Relaxed crystal structures

Na2ZnSiSe4 (I-42m), relaxed in r2SCAN+rVV10:
{"group": "I-42m", "cell": {"a": 7.495, "c": 6.316}, "sites": [["Na", "4c", 0, 0.5, 0], ["Si", "2a", 0, 0, 0], ["Zn", "2b", 0, 0, 0.5], ["Se", "8i", 0.1689, 0.1689, 0.2269]]}

Na2ZnTiSe4 (I-42m), relaxed in r2SCAN+rVV10:
{"group": "I-42m", "cell": {"a": 7.575, "c": 6.324}, "sites": [["Na", "4c", 0, 0.5, 0], ["Ti", "2a", 0, 0, 0], ["Zn", "2b", 0, 0, 0.5], ["Se", "8i", 0.174, 0.174, 0.2416]]}

Na2ZnSiSe4 (P4/nbm), relaxed in r2SCAN+rVV10:
{"group": "P4/nbm", "origin": 1, "cell": {"a": 7.498, "c": 6.329}, "sites": [["Na", "2a", 0, 0, 0], ["Na", "2b", 0, 0, 0.5], ["Si", "2c", 0, 0.5, 0], ["Zn", "2d", 0, 0.5, 0.5], ["Se", "8m", 0.1679, 0.6679, 0.2326]]}

Na6Zn3Si3Se8S4 (I-42m), relaxed in r2SCAN+rVV10:
{"group": "I-42m", "cell": {"a": 7.388, "c": 18.695}, "sites": [["Na", "4c", 0, 0.5, 0], ["Na", "8h", 0, 0.5, 0.1664], ["Si", "2a", 0, 0, 0], ["Si", "4e", 0, 0, 0.3324], ["Zn", "2b", 0, 0, 0.5], ["Zn", "4e", 0, 0, 0.162], ["S", "8i", 0.1606, 0.1606, 0.072], ["Se", "8i", 0.1703, 0.1703, 0.7441], ["Se", "8i", 0.171, 0.171, 0.4091]]}

KNaZnSiSe4 (P4/nbm), relaxed in r2SCAN+rVV10:
{"group": "P4/nbm", "origin": 1, "cell": {"a": 7.678, "c": 6.411}, "sites": [["Na", "2a", 0, 0, 0], ["K", "2b", 0, 0, 0.5], ["Si", "2c", 0, 0.5, 0], ["Zn", "2d", 0, 0.5, 0.5], ["Se", "8m", 0.1632, 0.6632, 0.2284]]}

NaBaZnAlSe4 (P4/nbm), relaxed in r2SCAN+rVV10:
{"group": "P4/nbm", "origin": 1, "cell": {"a": 7.635, "c": 6.617}, "sites": [["Na", "2a", 0, 0, 0], ["Ba", "2b", 0, 0, 0.5], ["Al", "2c", 0, 0.5, 0], ["Zn", "2d", 0, 0.5, 0.5], ["Se", "8m", 0.1687, 0.6687, 0.2389]]}

Na2ZnSiSe3S (P-4m2), relaxed in r2SCAN+rVV10:
{"group": "P-4m2", "cell": {"a": 10.489, "c": 6.246}, "sites": [["Na", "4h", 0.2425, 0.2425, 0], ["Na", "4i", 0.2498, 0.2498, 0.5], ["Si", "1a", 0, 0, 0], ["Si", "1b", 0.5, 0.5, 0], ["Si", "2g", 0, 0.5, 0.5036], ["Zn", "1d", 0, 0, 0.5], ["Zn", "1c", 0.5, 0.5, 0.5], ["Zn", "2g", 0, 0.5, 0.0042], ["S", "4j", 0.158, 0, 0.2207], ["Se", "4k", 0.3289, 0.5, 0.2272], ["Se", "4k", 0.1704, 0.5, 0.7313], ["Se", "4j", 0.3281, 0, 0.723]]}

Na2ZnSiSe3S (Pc), relaxed in r2SCAN+rVV10:
{"group": "Pn", "cell": {"a": 9.669, "b": 6.345, "c": 6.225, "beta": 88.54}, "sites": [["Si", "2a", 0, 0.6816, 0], ["Na", "2a", 0.496, 0.7041, -0.0648], ["Zn", "2a", 0.2566, 0.194, -0.0212], ["Na", "2a", 0.7454, 0.2345, -0.0774], ["S", "2a", 0.9749, 0.7326, 0.3374], ["Se", "2a", 0.5277, 0.666, 0.4153], ["Se", "2a", 0.2929, 0.2212, 0.367], ["Se", "2a", 0.7058, 0.1775, 0.3867]]}

Na2ZnSiSe3S (P1), relaxed in r2SCAN+rVV10:
{"group": "P1", "cell": {"a": 6.169, "b": 6.508, "c": 6.505, "alpha": 122.2, "beta": 117.19, "gamma": 62.77}, "sites": [["Na", "1a", 0.4356, 0.4726, 0.471], ["Na", "1a", 0.6645, 0.6929, 0.1825], ["Zn", "1a", 0.2396, 0.238, 0.752], ["Si", "1a", 0, 0, 0], ["Se", "1a", 0.0924, 0.6568, 0.0707], ["Se", "1a", 0.6547, 0.0967, 0.6904], ["Se", "1a", 0.9481, 0.3249, 0.3782], ["S", "1a", 0.3099, 0.9519, 0.9012]]}
